Relaxed structures: I41/amd Sn(110) on P63/mmc Pm(0001)

8 cells of Sn(110) on 9 of Pm(0001), with [001] along [1-100]; the film is strained by −0.2% and −0.5% in the plane and +0.4% along its normal. The learned potential PET-MAD placed the film on the substrate, for up to three pairs of terminations. DFT then relaxed up to 6 Å on each side of the interface, with the rest of the substrate held and the rest of the film rigid, and the same atoms of each slab alone.

The interface (Pm36Sn48), relaxed in r2SCAN+rVV10:
84
Lattice="0 6.3401 0 -16.4722 -3.1701 0 0 0 35.84" pbc="T T F"
Pm -16.457 -1.063 7.039
Pm -12.796 -1.063 7.039
Pm -9.136 -1.063 7.039
Pm -14.627 2.107 7.039
Pm -10.966 2.107 7.039
Pm -7.306 2.107 7.039
Pm -3.645 2.107 7.039
Pm -5.476 5.277 7.039
Pm -1.815 5.277 7.039
Pm -14.623 -0.009 9.896
Pm -10.962 -0.009 9.896
Pm -7.302 -0.009 9.896
Pm -3.641 -0.009 9.896
Pm -16.453 3.161 9.896
Pm -12.793 3.161 9.896
Pm -9.132 3.161 9.896
Pm -5.472 3.161 9.896
Pm -1.811 3.161 9.896
Pm -1.946 1.084 12.749
Pm -16.396 0.892 12.821
Pm -9.088 1.091 12.843
Pm -5.37 1.124 12.82
Pm -14.57 -2.125 12.858
Pm -12.799 1.075 12.9
Pm -10.989 4.125 12.923
Pm -3.648 4.373 12.887
Pm -7.369 4.104 12.993
Sn -3.65 0.154 15.373
Pm -0.256 6.253 15.397
Pm -10.82 -0.139 15.611
Pm -7.05 0.016 15.596
Pm -14.517 -0.122 15.871
Pm -1.782 3.154 15.892
Pm -13.15 3.024 16.18
Pm -9.244 3.083 16.189
Pm -5.296 3.189 16.153
Sn -16.151 -1.674 18.1
Sn -16.131 1.562 18.105
Sn -11.47 -1.748 18.31
Pm -2.809 -0.048 18.324
Sn -11.543 1.267 18.311
Sn -7.333 1.616 18.355
Sn -7.39 4.867 18.355
Sn -3.312 3.147 18.682
Sn -13.819 -1.761 20.143
Sn -13.847 1.427 20.181
Sn -5.383 -0.615 20.428
Sn -9.485 1.355 20.44
Sn -5.46 2.461 20.459
Sn -9.473 4.494 20.458
Sn -1.33 1.51 20.611
Sn -1.369 4.498 20.585
Sn -15.78 -2.397 22.642
Sn -11.66 -1.327 22.566
Sn -7.447 0.157 22.571
Sn -15.775 0.779 22.634
Sn -11.653 1.828 22.574
Sn -7.509 3.333 22.615
Sn -3.438 1.977 22.683
Sn -3.447 5.149 22.661
Sn -13.704 -1.991 24.694
Sn -9.586 -0.406 24.694
Sn -13.704 1.179 24.694
Sn -5.468 1.179 24.694
Sn -9.586 2.764 24.694
Sn -1.349 2.764 24.694
Sn -5.468 4.349 24.694
Sn -1.349 5.934 24.694
Sn -15.761 -1.209 26.835
Sn -7.525 -1.209 26.835
Sn -11.643 0.376 26.835
Sn -3.407 0.376 26.835
Sn -15.761 1.961 26.835
Sn -7.525 1.961 26.835
Sn -11.643 3.546 26.835
Sn -3.407 3.546 26.835
Sn -13.704 -0.413 28.83
Sn -5.468 -0.413 28.83
Sn -9.586 1.172 28.83
Sn -1.349 1.172 28.83
Sn -13.704 2.757 28.83
Sn -5.468 2.757 28.83
Sn -9.586 4.342 28.83
Sn -1.349 4.343 28.83

The strained slab of I41/amd Sn(110) alone (Sn48), relaxed in r2SCAN+rVV10:
48
Lattice="0 6.3401 0 -16.4722 -3.1701 0 0 0 24" pbc="T T F"
Sn -12.474 -0.281 6.785
Sn -4.237 -0.283 6.785
Sn -8.357 1.303 6.786
Sn -0.12 1.301 6.785
Sn -12.474 2.889 6.784
Sn -4.238 2.887 6.785
Sn -8.356 4.473 6.784
Sn -0.12 4.472 6.784
Sn -10.617 -1.969 8.716
Sn -14.735 -0.389 8.716
Sn -6.498 -0.386 8.715
Sn -10.617 1.202 8.716
Sn -2.38 1.198 8.716
Sn -14.734 2.78 8.715
Sn -6.498 2.785 8.715
Sn -2.38 4.367 8.715
Sn -12.674 -1.645 10.952
Sn -8.554 -0.067 10.953
Sn -12.674 1.525 10.952
Sn -4.436 1.518 10.952
Sn -8.554 3.103 10.953
Sn -0.319 3.105 10.953
Sn -4.436 4.688 10.952
Sn -0.319 6.275 10.952
Sn -14.876 -1.991 13.005
Sn -10.758 -0.406 13.005
Sn -2.522 -0.406 13.005
Sn -14.876 1.179 13.005
Sn -6.64 1.179 13.005
Sn -10.758 2.764 13.005
Sn -2.522 2.764 13.005
Sn -6.64 4.349 13.005
Sn -8.698 -1.209 15.146
Sn -12.816 0.376 15.146
Sn -4.58 0.376 15.146
Sn -8.698 1.961 15.146
Sn -0.462 1.961 15.146
Sn -12.816 3.546 15.146
Sn -4.58 3.546 15.146
Sn -0.462 5.131 15.146
Sn -10.758 -1.998 17.141
Sn -14.876 -0.413 17.141
Sn -6.64 -0.413 17.141
Sn -10.758 1.172 17.141
Sn -2.522 1.172 17.141
Sn -14.876 2.757 17.141
Sn -6.64 2.757 17.141
Sn -2.522 4.342 17.141
